Relaxed structures: amorphous SiO2/HfO2 with an oxide layer of 75% Ca and 25% Ge

Each slab has the added oxide between SiO2 below and HfO2 above. Learned potentials melted, quenched and relaxed it. DFT then relaxed only its middle, for up to 12 steps.

A slab (Ca6Ge2Hf24O106Si24), relaxed in r2SCAN:
162
Lattice="10.5 0 0 0 10.5 0 0 0 29" pbc="T T F"
O 9.89 1.242 5.31
O 2.17 0.05 5.351
O 4.675 0.869 5.376
O 7.197 1.579 5.553
O 4.207 8.718 5.713
O 5.341 3.475 5.831
Si 0.76 0.581 6.004
Si 3.661 10.243 5.981
Si 5.706 1.906 6.096
O 4.379 6.017 6.09
O 2.787 3.875 6.193
Si 8.631 1.666 6.303
Si 4.265 4.461 6.545
Si 4.683 7.5 6.703
O 0.191 9.733 6.71
O 1.183 1.843 6.929
O 8.65 3.185 6.893
O 0.354 4.46 6.861
O 6.298 7.531 6.965
Si 1.56 3.396 7.14
O 8.454 5.859 7.268
O 8.646 0.603 7.546
Si 9.352 4.511 7.496
O 3.704 10.429 7.606
O 5.608 1.663 7.713
O 8.622 8.437 7.849
Si 7.62 7.162 7.852
Si 9.533 9.768 7.853
O 3.813 7.754 8.059
O 4.452 4.374 8.169
Si 4.726 0.668 8.636
O 2.054 3.38 8.685
O 9.582 4.357 9.092
Si 3.14 4.431 9.188
O 2.5 5.89 9.252
O 10.253 9.974 9.288
O 7.398 6.813 9.439
Si 3.025 7.389 9.407
O 1.773 8.391 9.414
O 5.458 10.083 9.639
O 4.063 1.584 9.839
O 7.442 1.319 9.902
Si 0.455 8.842 10.191
O 9.87 7.667 10.416
Ca 8.396 3.194 10.479
O 7.692 9.12 10.467
Si 6.868 10.494 10.469
Si 8.241 7.627 10.571
O 3.411 3.979 10.7
O 3.805 7.598 10.824
Si 4.142 2.614 11.086
O 1.026 9.418 11.627
O 5.55 3.171 11.701
Ca 3.827 9.905 11.87
O 9.187 0.305 12.003
O 8.03 7.006 12.047
O 6.55 0.234 12.115
O 3.357 1.774 12.269
O 4.886 5.634 12.357
Si 4.006 7.004 12.421
O 8.053 2.588 12.598
Si 7.922 1.056 12.774
Ge 10.351 9.888 12.869
Si 5.416 4.242 12.972
O 4.821 8.286 13.017
O 2.658 6.793 13.197
Si 8.906 7.043 13.424
O 9.996 5.858 13.479
O 9.631 8.495 13.636
O 6.712 4.613 13.805
O 0.756 0.457 13.884
Si 3.703 1.962 13.901
O 0.258 3.22 13.91
O 4.404 3.423 13.982
O 7.978 0.419 14.282
O 4.4 0.559 14.266
Ca 6.198 9.413 14.331
O 7.805 6.846 14.618
Si 0.728 1.89 14.7
Ge 10.204 4.658 14.762
O 2.379 2.042 14.878
Si 7.329 5.321 15.123
Ca 2.392 6.75 15.373
O 8.65 4.47 15.513
O 0.81 5.255 15.946
O 1.776 8.749 16.05
Ca 2.95 0.07 16.12
O 10.418 1.696 16.062
Hf 8.2 0.604 16.297
O 6.322 5.419 16.338
O 6.956 9.544 16.504
O 6.891 1.913 16.621
O 4.572 0.123 17.715
O 2.26 6.776 17.712
O 1.569 0.192 17.894
O 9.438 0.173 17.872
O 1.862 3.482 17.874
Hf 1.055 8.628 17.877
O 4.52 3.628 17.957
O 10.143 7.108 17.988
O 9.851 3.704 18.074
Hf 0.872 5.255 18.143
O 5.044 7.169 18.071
Hf 5.647 1.893 18.228
Hf 0.552 1.917 18.298
Hf 5.886 5.171 18.299
Hf 5.867 9.086 18.331
O 6.897 3.36 18.931
O 6.797 0.439 19.099
O 7.643 5.692 19.165
O 7.608 8.58 19.211
Hf 3.476 7.051 19.514
O 2.178 8.571 19.491
Ca 3.095 0.118 19.643
Hf 3.178 3.515 19.599
Hf 8.67 3.829 19.62
Hf 8.961 7.158 19.61
O 2.205 5.328 19.732
Hf 8.619 10.425 19.668
O 9.591 1.852 19.933
O 1.824 2.028 19.87
O 4.611 1.981 20.033
O 4.772 5.357 20.037
O 4.78 8.815 20.046
O 10.052 5.386 20.061
O 10.005 8.928 20.072
O 3.548 0.136 21.739
O 8.798 0.133 21.732
O 3.557 3.629 21.738
O 8.808 3.623 21.734
O 3.55 7.138 21.742
O 8.802 7.133 21.735
O 0.826 0.134 21.933
O 6.076 0.132 21.934
O 0.835 3.63 21.926
O 6.085 3.631 21.926
O 0.828 7.133 21.933
O 6.077 7.134 21.936
Hf 4.964 1.883 22.221
Hf 10.214 1.882 22.218
Hf 4.968 5.38 22.223
Hf 10.219 5.378 22.217
Hf 4.961 8.884 22.227
Hf 10.213 8.883 22.219
Hf 2.297 0.134 23.323
Hf 7.549 0.131 23.319
Hf 2.301 3.631 23.32
Hf 7.552 3.628 23.317
Hf 2.299 7.133 23.324
Hf 7.552 7.131 23.32
O 1.149 1.886 23.748
O 3.592 1.883 23.695
O 6.402 1.884 23.747
O 8.842 1.877 23.692
O 1.155 5.38 23.746
O 3.596 5.382 23.691
O 6.407 5.379 23.747
O 8.847 5.377 23.685
O 1.15 8.883 23.746
O 3.59 8.888 23.699
O 6.402 8.882 23.749
O 8.842 8.883 23.69

A slab (Ca6Ge2Hf24O106Si24), relaxed in r2SCAN:
162
Lattice="10.5 0 0 0 10.5 0 0 0 29" pbc="T T F"
O 2.688 8.373 5.315
O 8.114 7.74 5.412
O 5.634 8.903 5.355
O 8.917 5.226 5.647
O 0.233 7.231 5.636
O 9.83 2.774 5.86
O 2.514 5.866 5.985
Si 4.132 8.754 6.017
O 1.936 1.716 6.135
O 7.098 3.295 6.064
Si 9.237 6.753 6.075
Si 1.753 7.309 6.162
Si 7.04 8.724 6.159
O 4.581 2.198 6.325
O 4.945 4.82 6.306
Si 8.638 3.799 6.361
O 7.721 10.191 6.378
O 3.812 10.216 6.625
O 10.269 0.332 6.731
Si 0.407 1.832 6.687
Si 5.612 3.394 6.729
Si 3.354 1.25 6.836
Si 3.883 5.871 6.88
O 4.424 7.41 6.905
Si 8.854 0.055 7.491
O 9.16 6.843 7.698
O 6.888 8.104 7.681
O 1.863 7.658 7.782
O 8.757 3.938 7.987
O 0.353 2.418 8.225
O 8.46 1.379 8.341
O 5.71 3.415 8.333
O 3.043 1.366 8.405
O 3.432 5.638 8.435
O 9.001 9.326 8.535
Si 8.254 7.881 8.552
Si 9.342 2.672 8.819
Si 2.546 6.866 9.06
O 1.222 6.32 9.826
Si 5.758 3.005 9.874
Si 3.188 1.704 9.992
O 6.196 1.437 10.07
O 7.827 7.537 10.081
O 3.403 7.617 10.231
O 4.141 3.011 10.312
O 9.554 2.7 10.4
O 1.762 2.124 10.579
O 0.008 0.227 10.844
O 3.923 0.521 10.863
O 6.529 3.93 10.882
O 6.061 9.435 10.851
Si 0.282 1.796 11.116
Si 5.539 0.431 11.172
Si 0.587 6.545 11.321
Si 7.29 8.486 11.306
O 0.113 8.119 11.461
O 10.119 5.362 11.69
Si 3.369 7.26 11.825
O 8.444 9.455 11.83
Si 10.06 9.566 11.911
Ca 8.394 3.947 12.154
O 1.974 6.584 12.261
O 4.561 6.212 12.351
Ca 4.708 3.939 12.528
O 0.127 2.312 12.602
O 6.755 7.59 12.571
O 5.955 0.964 12.68
O 4.049 8.467 12.719
Si 5.264 7.46 13.264
O 10.481 10.114 13.369
O 8.441 1.691 13.495
O 6.567 4.292 13.695
Ca 0.908 4.095 13.772
Si 7.021 1.033 13.97
O 3.153 3.621 14.091
Ge 10.108 1.185 14.18
O 10.058 5.857 14.328
O 7.255 10.042 14.544
Ca 7.974 6.494 14.833
O 5.413 7.42 14.835
O 0.734 2.168 15.019
O 6.478 2.075 15.124
Si 6.516 3.752 15.227
O 2.902 6.226 15.172
O 9.316 8.128 15.528
Hf 0.707 6.662 15.676
O 9.536 0.494 15.815
Ge 8.485 9.599 15.816
Hf 3.202 4.344 15.853
O 7.596 4.667 15.98
O 5.215 4.09 16.189
O 1.181 4.697 16.168
O 1.808 8.371 16.151
Hf 3.783 7.735 16.33
Ca 1.034 1.433 17.16
O 7.494 9.637 17.244
O 4.592 9.288 17.348
O 2.703 3.274 17.635
O 0.083 6.52 17.592
O 5.165 6.685 17.575
O 7.69 6.708 17.761
O 7.421 3.185 17.933
Hf 6.567 4.969 17.939
O 2.684 6.707 17.862
Ca 6.732 1.153 18.005
O 2.009 10.148 18.113
O 10.422 2.925 18.316
Hf 0.966 4.651 18.302
Hf 1.231 8.322 18.284
Hf 6.366 8.262 18.264
O 4.763 1.314 18.952
O 4.891 4.682 19.157
O 10.105 8.425 19.284
Hf 3.678 2.955 19.434
Hf 9.004 6.807 19.411
Hf 3.59 10.157 19.353
Hf 8.757 3.204 19.463
Hf 3.885 6.528 19.483
O 10.06 5.046 19.639
O 4.871 8.346 19.66
O 2.375 4.853 19.818
O 7.542 4.963 19.786
O 2.438 1.429 19.925
O 7.793 1.525 19.889
O 7.48 8.154 19.879
O 2.407 8.258 19.883
O 3.556 3.144 21.531
O 8.807 3.136 21.534
O 3.562 6.636 21.532
O 8.81 6.639 21.531
O 3.561 10.134 21.534
O 8.81 10.136 21.533
O 1.031 3.137 21.729
O 6.281 3.138 21.728
O 1.037 6.639 21.723
O 6.286 6.639 21.73
O 1.034 10.138 21.729
O 6.284 10.136 21.725
Hf 2.147 1.388 22.018
Hf 7.398 1.388 22.017
Hf 2.149 4.888 22.015
Hf 7.398 4.888 22.017
Hf 2.153 8.389 22.017
Hf 7.402 8.388 22.018
Hf 4.81 3.138 23.115
Hf 10.061 3.136 23.117
Hf 4.815 6.637 23.117
Hf 10.068 6.637 23.113
Hf 4.818 10.136 23.115
Hf 10.065 10.135 23.117
O 0.711 1.386 23.544
O 3.521 1.393 23.486
O 5.961 1.386 23.54
O 8.77 1.388 23.49
O 0.711 4.888 23.538
O 3.518 4.891 23.492
O 5.96 4.886 23.542
O 8.771 4.891 23.488
O 0.717 8.386 23.54
O 3.526 8.387 23.491
O 5.967 8.389 23.543
O 8.777 8.389 23.491

A slab (Ca6Ge2Hf24O106Si24), relaxed in r2SCAN:
162
Lattice="10.5 0 0 0 10.5 0 0 0 29" pbc="T T F"
O 8.064 9.692 5.34
O 6.904 7.275 5.581
O 8.141 2.042 5.781
O 1.143 9.414 5.845
O 1.685 6.778 5.851
O 9.667 7.594 5.856
O 4.306 6.373 5.978
Si 8.178 8.204 6.045
O 1.596 1.596 6.159
O 2.412 4.269 6.219
Si 8.206 0.493 6.335
Si 0.683 7.931 6.379
O 10.346 3.455 6.534
Si 2.838 5.842 6.505
Si 5.647 7.048 6.633
Si 0.858 0.258 6.727
O 9.749 0.4 6.849
Si 1.409 3.101 6.792
Si 8.802 3.103 6.858
O 8.108 4.556 7.033
O 6.993 0.261 7.43
O 5.395 8.51 7.363
O 7.948 8.412 7.666
O 6.148 6.028 7.782
O 0.767 7.976 8.009
O 2.857 6.079 8.099
Si 6.639 9.309 8.098
O 1.36 10.481 8.25
O 8.52 2.298 8.254
Si 7.375 5.182 8.35
O 1.627 2.932 8.379
O 3.933 3.864 9.091
Si 0.899 9.18 9.1
O 3.861 1.108 9.176
Si 3.009 2.522 9.339
O 6.852 3.969 9.284
Si 3.605 5.42 9.366
O 8.101 6.213 9.395
O 5.96 9.81 9.449
Si 8.072 2.932 9.691
O 10.041 9.753 9.827
O 4.868 6.224 9.958
O 9.456 3.621 10.178
O 0.108 5.943 10.227
O 1.683 8.289 10.234
Si 4.542 10.39 10.277
O 2.552 5.678 10.583
Si 1.343 6.785 10.826
O 4.369 8.73 10.81
Si 8.096 6.713 10.941
O 7.589 2.112 10.976
O 2.698 2.692 10.963
Si 10.004 4.737 11.184
Si 5.053 7.291 11.167
O 3.043 0.134 11.299
O 5.434 0.761 11.314
O 9.105 7.91 11.298
Si 9.37 9.494 11.29
O 6.658 7.27 11.437
O 7.958 10.201 11.648
Si 6.922 0.925 11.839
O 8.663 5.483 11.877
Si 2.735 1.508 12.106
O 0.501 4.371 12.361
O 1.352 6.996 12.403
O 10.43 9.878 12.412
O 4.363 6.852 12.573
Ca 2.819 8.786 12.622
O 1.287 1.563 12.81
Ca 2.796 4.95 12.763
O 3.881 1.816 13.258
O 6.596 1.169 13.447
Si 0.52 0.345 13.611
O 4.749 9.785 13.831
Ca 10.492 5.883 13.901
Si 5 0.86 14.058
O 1.731 9.938 14.179
Ca 5.511 7.78 14.373
O 9.919 0.766 14.666
O 2.095 5.851 14.676
O 7.667 8.179 14.86
Ca 7.95 0.057 15.272
O 5.111 1.269 15.618
O 9.469 5.471 15.929
O 4.478 5.203 16.031
O 3.773 7.861 16.048
Ge 3.044 6.205 16.062
Ca 1.861 9.239 16.135
Hf 8.533 7.169 16.271
O 10.123 8.409 16.512
O 8.587 0.179 17.443
O 1.807 6.225 17.387
O 6.906 6.958 17.456
O 3.488 10.143 17.533
O 3.608 3.037 17.575
O 8.898 3.113 17.631
O 6.065 10.072 17.604
Hf 4.842 1.374 17.682
O 0.88 3.065 17.678
O 6.182 3.064 17.668
Hf 4.863 4.606 17.943
Hf 10.15 4.742 17.866
Hf 4.803 8.483 18.004
O 0.697 10.121 17.973
Hf 9.999 1.456 18.11
O 9.511 6.756 18.225
O 4.316 6.563 18.275
Ge 10.207 8.514 18.321
Hf 7.423 10.287 19.128
Hf 2.266 3.074 19.174
Hf 7.514 3.156 19.193
Hf 2.537 6.5 19.311
Hf 7.688 6.671 19.305
O 8.743 8.709 19.326
Hf 2.312 10.231 19.271
O 3.452 1.362 19.389
O 8.702 4.839 19.366
O 3.478 4.677 19.514
O 3.401 8.491 19.459
O 6.106 1.38 19.572
O 8.694 1.449 19.625
O 0.935 4.931 19.585
O 6.232 4.954 19.576
O 0.935 8.185 19.576
O 6.19 8.392 19.641
O 0.901 1.425 19.704
O 2.031 3.146 21.327
O 7.287 3.142 21.336
O 2.036 6.641 21.327
O 7.287 6.636 21.332
O 2.031 10.139 21.327
O 7.281 10.145 21.334
O 4.757 3.142 21.521
O 10.007 3.146 21.532
O 4.759 6.642 21.529
O 10.008 6.645 21.524
O 4.755 10.145 21.529
O 10.001 10.142 21.519
Hf 0.617 1.392 21.807
Hf 5.872 1.394 21.819
Hf 0.622 4.896 21.813
Hf 5.873 4.891 21.815
Hf 0.621 8.396 21.809
Hf 5.869 8.393 21.815
Hf 3.284 3.141 22.911
Hf 8.535 3.143 22.922
Hf 3.283 6.641 22.915
Hf 8.537 6.642 22.917
Hf 3.28 10.142 22.914
Hf 8.535 10.141 22.916
O 1.984 1.392 23.28
O 4.426 1.397 23.339
O 7.237 1.396 23.295
O 9.679 1.388 23.335
O 1.986 4.897 23.29
O 4.428 4.888 23.334
O 7.238 4.892 23.293
O 9.681 4.897 23.34
O 1.988 8.394 23.284
O 4.429 8.391 23.34
O 7.24 8.392 23.286
O 9.682 8.395 23.337

A slab (Ca6Ge2Hf24O106Si24), relaxed in r2SCAN:
162
Lattice="10.5 0 0 0 10.5 0 0 0 29" pbc="T T F"
O 3.106 8.949 5.311
O 0.48 10.253 5.34
O 5.95 8.423 5.463
O 4.925 0.256 5.792
O 8.492 9.428 5.899
O 8.967 1.576 6.041
Si 4.584 9.181 5.989
Si 1.683 9.349 6.034
O 7.892 6.78 6.138
Si 9.61 0.079 6.219
Si 7.364 8.308 6.307
O 0.907 7.991 6.428
O 6.48 2.259 6.555
O 8.209 4.13 6.731
O 10.202 5.732 6.85
Si 5.309 1.259 6.996
Si 8.014 2.541 6.963
Si 8.597 5.654 7.081
O 2.145 10.183 7.346
O 3.987 2.076 7.365
Si 0.682 6.831 7.506
O 4.511 8.769 7.583
O 10.131 0.107 7.776
O 2.105 6.207 7.878
O 7.072 8.589 7.89
Si 1.116 0.447 8.339
O 5.833 0.377 8.259
O 1.533 2.036 8.325
O 8.243 2.182 8.535
Si 5.747 9.278 8.529
Si 3.064 2.583 8.563
O 3.358 4.165 8.63
O 8.265 6.064 8.631
O 0.012 7.313 8.911
Si 2.675 5.5 9.197
Si 9.058 7.147 9.627
O 3.654 1.702 9.797
O 1.202 10.275 9.804
O 8.815 8.73 10.011
Si 8.059 1.983 10.108
O 3.729 6.227 10.113
O 5.824 9.172 10.122
O 1.456 4.953 10.207
O 9.167 0.862 10.455
O 6.629 1.337 10.521
O 8.29 3.312 10.996
O 8.802 6.519 11.123
Si 8.973 9.903 11.1
Si 6.178 10.402 11.143
Si 3.752 1.442 11.379
Si 1.368 10.212 11.398
Ca 4.466 4.844 11.656
O 4.752 0.205 11.838
O 2.194 1.051 11.835
Si 1.274 5.07 11.828
O 2.301 8.986 11.826
O 7.545 9.895 11.944
O 10.344 9.896 12.049
O 4.189 2.73 12.141
O 10.446 4.237 12.185
O 1.163 6.673 12.212
O 6.337 6.677 12.234
Si 8.986 3.619 12.46
Si 7.944 6.442 12.483
O 2.447 4.56 12.791
Si 2.286 7.692 12.768
O 3.82 7.121 12.853
O 8.156 4.94 13.092
O 8.961 2.427 13.486
Si 5.279 6.91 13.496
O 8.37 7.42 13.748
Ca 2.729 2.597 13.929
O 5.251 5.409 14.118
O 1.87 8.057 14.303
O 1.56 0.623 14.366
Ca 9.733 0.59 14.391
O 5.768 8.113 14.422
O 4.872 2.755 14.716
Ge 7.437 8.537 14.872
O 7.622 10.242 14.889
Ge 1.859 9.654 15.227
Si 5.142 4.226 15.299
Ca 8.57 5.424 15.512
Ca 6.131 1.363 15.807
Ca 1.885 6.017 15.786
O 0.228 9.445 15.933
O 6.637 4.208 15.994
O 0.098 4.65 15.997
O 3.397 9.575 16.003
O 3.735 4.588 16.067
O 7.782 7.9 16.453
O 5.526 0.054 17.647
O 5.287 2.675 17.717
O 8.732 2.68 17.656
O 1.812 2.812 17.749
O 1.86 7.968 17.672
O 8.654 5.26 17.778
O 5.24 8.039 17.843
O 1.812 0.048 17.927
Hf 0.055 3.945 17.892
O 1.858 5.303 17.881
O 8.794 10.241 17.856
Hf 3.553 9.19 18.023
Hf 0.197 9.341 17.985
Hf 6.994 3.908 18.136
Hf 3.556 3.97 18.145
O 5.312 5.211 18.061
Hf 6.988 9.153 18.052
O 10.315 7.678 19.106
Hf 5.305 1.302 19.323
Hf 8.8 1.294 19.285
Hf 1.769 6.632 19.334
Hf 1.782 1.444 19.351
Hf 8.787 6.383 19.422
Hf 5.256 6.645 19.375
O 7.208 7.66 19.367
O 10.494 2.442 19.465
O 7.052 2.413 19.559
O 3.575 2.472 19.58
O 3.482 7.72 19.577
O 0.033 5.162 19.739
O 3.678 10.419 19.717
O 3.49 5.21 19.821
O 0.051 10.431 19.785
O 7.008 10.372 19.781
O 7.096 5.125 19.851
O 1.798 1.066 21.456
O 5.299 1.065 21.46
O 8.799 1.067 21.459
O 1.8 6.318 21.465
O 5.299 6.314 21.463
O 8.802 6.318 21.462
O 1.802 3.79 21.655
O 5.301 3.787 21.656
O 8.802 3.79 21.66
O 1.802 9.038 21.658
O 5.302 9.037 21.654
O 8.8 9.038 21.656
Hf 0.051 4.905 21.947
Hf 3.552 4.904 21.945
Hf 7.052 4.902 21.944
Hf 0.05 10.153 21.941
Hf 3.553 10.151 21.94
Hf 7.052 10.153 21.943
Hf 1.801 2.315 23.042
Hf 5.301 2.315 23.046
Hf 8.801 2.315 23.046
Hf 1.8 7.567 23.05
Hf 5.301 7.566 23.046
Hf 8.8 7.567 23.047
O 0.051 1.02 23.413
O 3.551 1.02 23.41
O 7.052 1.019 23.417
O 0.05 6.272 23.421
O 3.552 6.27 23.418
O 7.051 6.27 23.416
O 0.054 3.461 23.47
O 3.551 3.461 23.47
O 7.05 3.461 23.471
O 0.05 8.714 23.469
O 3.552 8.712 23.47
O 7.049 8.712 23.471

A slab (Ca6Ge2Hf24O106Si24), relaxed in r2SCAN:
162
Lattice="10.5 0 0 0 10.5 0 0 0 29" pbc="T T F"
O 5.563 3.87 5.346
O 8.309 4.967 5.36
O 2.836 3.386 5.58
O 0.028 6.51 5.62
O 0.514 9.245 5.736
O 0.252 3.848 5.844
O 1.137 1.319 6.038
Si 7.028 4.199 6.048
Si 9.777 5.136 6.082
O 6.629 0.207 6.241
Si 4.324 3.213 6.222
O 9.182 0.542 6.26
O 7.637 2.713 6.256
Si 1.472 2.885 6.317
O 4.456 1.588 6.351
Si 0.607 7.782 6.45
O 4.326 9.26 6.4
Si 0.201 0.11 6.571
Si 5.103 0.162 6.792
Si 7.81 1.194 6.756
O 2.194 7.564 6.768
O 6.644 5.121 7.343
Si 3.623 8.075 7.339
O 4.365 4.037 7.645
O 4.559 6.758 7.552
O 9.522 5.233 7.669
O 10.154 7.907 7.773
O 1.792 2.909 7.908
Si 5.218 5.362 8.111
O 0.399 10.289 8.192
O 5.194 0.178 8.4
O 7.838 1.337 8.358
O 3.38 8.829 8.764
Si 10.381 8.952 9.005
Si 9.499 4.769 9.195
Si 1.712 3.259 9.446
O 8.475 3.568 9.489
Si 4.488 9.752 9.546
O 0.461 4.242 9.628
O 5.532 5.519 9.68
Si 7.937 2.067 9.799
O 9 9.205 9.789
O 3.007 4.097 9.96
O 5.748 8.859 10.047
O 0.936 8.471 10.13
O 9.398 6.057 10.192
O 1.468 2.036 10.484
O 8.935 1.139 10.693
O 6.666 2.208 10.799
O 3.791 10.443 10.827
Si 8.873 10.095 11.146
Si 5.786 5.648 11.277
Si 2.9 4.754 11.436
O 1.756 5.882 11.435
Ge 10.497 5.899 11.561
Si 6.192 8.662 11.588
Si 0.769 8.655 11.733
O 6.4 7.062 11.756
O 6.782 4.552 11.862
O 4.285 5.41 11.947
O 7.549 9.536 11.899
O 10.264 9.91 12.029
Si 1.657 2.094 12.099
Si 6.708 2.964 12.292
O 2.301 8.745 12.316
O 2.484 3.495 12.41
O 9.901 4.557 12.414
O 10.462 7.416 12.412
O 4.964 9.106 12.532
Si 3.52 10.011 12.47
O 2.41 0.798 12.632
O 0.281 2.155 12.982
O 8.171 2.675 13.031
O 5.489 2.656 13.229
Si 9.632 3.291 13.367
Hf 2.65 7.657 14.243
O 3.511 9.876 14.21
Ca 3.849 3.69 14.333
O 2.583 5.75 14.576
Ca 1.128 0.364 14.769
O 9.815 3.755 14.884
O 1.084 8.497 14.934
O 2.585 1.983 15.154
O 6.516 9.581 15.519
O 4.015 7.724 15.667
Hf 4.721 9.57 15.899
O 9.943 1.337 16.308
Ca 7.868 0.551 16.379
Ca 10.339 7.599 16.547
O 4.115 3.741 16.709
Hf 10.168 3.786 16.821
Ca 3.312 5.875 16.809
Hf 3.173 2.078 16.975
O 9.317 5.648 17.1
O 4.769 0.801 17.16
O 9.259 9.337 17.356
O 1.212 2.438 17.606
O 1.885 10.291 17.603
O 1.801 7.6 17.756
O 1.305 4.861 17.893
O 8.621 3.447 18.011
O 4.507 8.938 18.048
Hf 0.008 0.65 18.153
O 4.963 6.109 18.347
O 8.376 0.721 18.612
Ge 2.717 8.975 18.569
Ca 5.004 3.992 19.03
Hf 8.585 5.716 19.001
O 3.368 2.258 19.131
O 7.297 7.342 19.104
Hf 4.978 0.583 19.249
O 9.941 7.29 19.216
Hf 8.537 9.06 19.184
O 6.249 2.085 19.385
Hf 1.337 6.388 19.398
Hf 1.569 3.26 19.456
Hf 5.212 7.523 19.513
O 10.336 2.13 19.643
Hf 8.206 2.441 19.683
O 3.059 7.623 19.822
O 6.487 9.732 19.816
O 7.102 4.556 19.881
O 2.856 4.819 19.91
O 10.323 4.813 19.919
O 10.238 9.883 19.855
O 3.25 10.16 19.876
O 1.449 0.919 21.49
O 4.954 0.917 21.489
O 8.453 0.921 21.49
O 1.458 6.17 21.503
O 4.957 6.169 21.503
O 8.46 6.174 21.509
O 1.453 3.643 21.695
O 4.956 3.642 21.692
O 8.456 3.646 21.698
O 1.458 8.89 21.687
O 4.956 8.888 21.688
O 8.457 8.892 21.696
Hf 3.206 4.758 21.983
Hf 6.706 4.76 21.989
Hf 10.206 4.761 21.991
Hf 3.207 10.006 21.97
Hf 6.705 10.006 21.974
Hf 10.208 10.008 21.972
Hf 1.453 2.168 23.078
Hf 4.954 2.168 23.077
Hf 8.453 2.168 23.079
Hf 1.459 7.423 23.085
Hf 4.957 7.422 23.086
Hf 8.459 7.425 23.092
O 3.204 0.875 23.441
O 6.703 0.873 23.446
O 10.201 0.873 23.447
O 3.204 3.316 23.507
O 6.703 3.315 23.511
O 10.204 3.314 23.512
O 3.209 6.126 23.458
O 6.707 6.127 23.464
O 10.214 6.127 23.467
O 3.207 8.571 23.506
O 6.705 8.57 23.507
O 10.211 8.571 23.505

A slab (Ca6Ge2Hf24O106Si24), relaxed in r2SCAN:
162
Lattice="10.5 0 0 0 10.5 0 0 0 29" pbc="T T F"
O 8.124 0.929 5.472
O 7.974 6.078 5.616
O 0.269 1.223 5.744
O 9.106 3.44 5.673
O 7.489 8.835 5.689
O 5.513 0.102 5.785
Si 9.298 1.867 6.11
Si 7.098 10.354 6.134
O 2.879 0.58 6.284
O 4.642 2.486 6.377
Si 8.251 4.642 6.394
O 5.643 7.14 6.409
Si 7.268 7.373 6.37
O 1.047 9.253 6.549
O 6.774 4.021 6.594
O 4.247 4.987 6.631
Si 1.318 0.357 6.665
Si 4.408 0.924 6.668
O 2.831 7.26 6.728
Si 5.257 3.793 7.063
Si 4.265 6.544 7.051
Si 1.547 7.996 7.455
O 7.22 0.104 7.746
O 9.171 1.807 7.73
O 0.276 7.023 7.737
O 9.016 5.047 7.784
O 8.074 7.434 7.803
O 1.049 0.831 8.201
O 4.71 0.629 8.258
Si 9.333 6.546 8.358
O 5.75 8.758 8.562
O 5.366 3.629 8.676
O 4.401 6.579 8.673
Si 6.03 10.327 8.799
Si 10.263 1.562 8.883
O 2.059 8.61 8.862
O 2.837 3.448 9.236
O 0.208 2.913 9.588
Si 5.255 7.599 9.611
O 9.643 0.481 9.91
Si 4.346 3.768 9.932
O 9.321 6.632 9.998
O 6.276 0.158 10.338
Si 1.613 3.306 10.275
Si 2.549 8.624 10.388
O 6.275 6.97 10.613
O 4.123 8.359 10.595
O 1.214 4.707 10.946
O 4.129 5.023 10.858
O 4.999 2.667 10.995
O 1.792 7.37 11.043
O 2.207 10.001 11.187
O 1.96 2.16 11.383
O 9.558 8.827 11.43
Si 9.496 10.439 11.397
Si 9.303 7.218 11.505
Si 1.382 6.032 11.794
Si 6.603 0.096 11.887
O 8.144 0.504 12.054
Si 1.758 0.735 12.13
Ca 4.927 6.309 12.278
O 0.117 0.603 12.357
O 10.411 6.401 12.39
Si 5.297 2.659 12.578
O 8.086 7.068 12.597
O 6.439 9.138 12.558
O 5.699 1.04 12.834
O 6.756 3.45 12.99
O 2.401 5.779 12.997
Si 7.378 8.197 13.477
O 4.176 2.898 13.641
O 2.18 0.836 13.664
O 6.188 7.385 14.304
Ca 0.321 1.994 14.402
Ge 7.611 3.064 14.485
Si 2.662 5.27 14.514
O 8.285 9.031 14.539
O 8.4 1.49 14.617
O 4.221 5.466 14.643
Ca 4.099 0.956 14.736
O 9.024 4.105 14.835
O 3.438 8.962 14.829
O 1.676 3.962 14.909
Ge 4.979 8.402 15.192
O 1.799 6.31 15.489
O 5.87 9.974 15.472
O 6.347 3.058 15.708
Hf 0.046 5.258 15.667
Hf 7.704 10.495 15.753
Ca 5.93 5.372 15.89
O 9.808 6.907 16.311
O 4.951 7.31 16.578
O 0.171 1.948 16.664
Ca 2.431 8.07 16.869
O 4.292 1.607 17.294
Ca 2.356 2.902 17.291
O 7.721 1.434 17.424
O 4.496 4.317 17.528
O 0.327 4.438 17.482
O 7.723 9.37 17.541
O 0.476 9.156 17.624
O 7.725 4.058 17.698
Hf 5.895 2.742 17.795
O 7.512 6.825 17.827
Hf 9.378 2.726 17.899
Hf 9.318 7.981 17.9
O 4.271 9.341 17.857
Hf 5.912 8.111 18.194
O 2.393 6.397 18.657
O 2.166 1.231 18.803
Hf 3.982 0.31 19.079
Hf 4.042 5.277 19.209
Hf 7.677 5.337 19.22
O 9.634 6.538 19.241
Hf 0.737 10.401 19.203
Hf 7.699 0.213 19.254
O 5.917 1.302 19.283
O 9.537 1.269 19.262
Hf 0.777 5.347 19.27
O 5.557 6.59 19.368
O 5.972 4.021 19.64
O 2.391 4.021 19.664
O 9.439 4.012 19.664
O 6.158 9.316 19.746
O 9.307 9.252 19.676
O 2.405 9.381 19.747
O 0.679 5.2 21.34
O 4.176 5.209 21.338
O 7.675 5.21 21.341
O 0.675 10.45 21.337
O 4.175 10.457 21.333
O 7.675 10.457 21.335
O 0.677 2.674 21.531
O 4.176 2.683 21.534
O 7.679 2.684 21.529
O 0.676 7.924 21.522
O 4.177 7.931 21.536
O 7.675 7.931 21.534
Hf 2.426 3.796 21.823
Hf 5.928 3.8 21.819
Hf 9.43 3.798 21.822
Hf 2.425 9.044 21.815
Hf 5.926 9.048 21.821
Hf 9.427 9.047 21.816
Hf 0.675 1.207 22.922
Hf 4.175 1.21 22.919
Hf 7.676 1.213 22.918
Hf 0.676 6.462 22.92
Hf 4.175 6.46 22.924
Hf 7.675 6.463 22.925
O 5.928 2.36 23.343
O 9.426 2.359 23.348
O 2.429 5.167 23.295
O 5.924 5.169 23.293
O 9.426 5.169 23.294
O 2.421 7.609 23.346
O 9.43 7.611 23.345
O 2.425 10.415 23.287
O 5.923 10.419 23.29
O 9.425 10.417 23.289
O 2.424 2.356 23.351
O 5.926 7.611 23.352
